Relaxed surfaces of Ge3Al4W6Si4 (I4/mmm)

Miller indices refer to the conventional cell with roughly a = 3.2 Å, c = 47.6 Å. A slab's termination, or an adsorbate's site, needn't be the most stable one. Unless it was free, the lattice is the bulk crystal's, which may come from another functional.

A (001) slab (8 Al, 6 Ge, 8 Si and 12 W atoms), relaxed in r2SCAN:
34
Lattice="3.2637 0 0 0 6.5273 0 0 0 37.8437" pbc="T T F"
Ge 0 0.001 7.145
Al 1.632 1.574 8.654
Al 1.632 4.956 8.654
W 0 3.265 10.114
W 0 0.001 10.153
Ge 1.632 1.615 11.436
Ge 1.632 4.914 11.436
Al 0 0.001 12.886
Al 0 3.265 12.869
W 1.632 1.637 14.318
W 1.632 4.892 14.318
Si 0 0.001 15.516
Si 0 3.264 15.515
Si 1.632 1.631 16.872
Si 1.632 4.896 16.872
W 0 0 18.144
W 0 3.264 18.143
W 1.632 1.632 19.699
W 1.632 4.895 19.701
Si 0 0.001 20.971
Si 0 3.263 20.971
Si 1.632 1.631 22.328
Si 1.632 4.895 22.329
W 0 3.267 23.526
W 0 6.523 23.526
Al 1.632 1.631 24.958
Al 1.632 4.895 24.975
Ge 0 0.017 26.408
Ge 0 3.245 26.408
W 1.632 1.631 27.691
W 1.632 4.894 27.73
Al 0 0.058 29.189
Al 0 3.203 29.189
Ge 1.632 1.631 30.699

A (001) slab (4 Al, 3 Ge, 4 Si and 6 W atoms), relaxed in r2SCAN with the first 9 atoms held:
17
Lattice="3.2637 0 0 0 3.2637 0 0 0 36.4573" pbc="T T F"
Al 0 0 12.874
W 1.632 1.632 14.318
Si 0 0 15.515
Si 1.632 1.632 16.871
W 0 0 18.143
W 1.632 1.632 19.7
Si 0 0 20.973
Si 1.632 1.632 22.329
W 0 0 23.526
Ge 0 0 7.191
Al 1.632 1.632 8.684
W 0 0 10.1
Ge 1.632 1.632 11.429
Al 1.632 1.632 24.953
Ge 0 0 26.358
W 1.632 1.632 27.712
Al 0 0 28.995
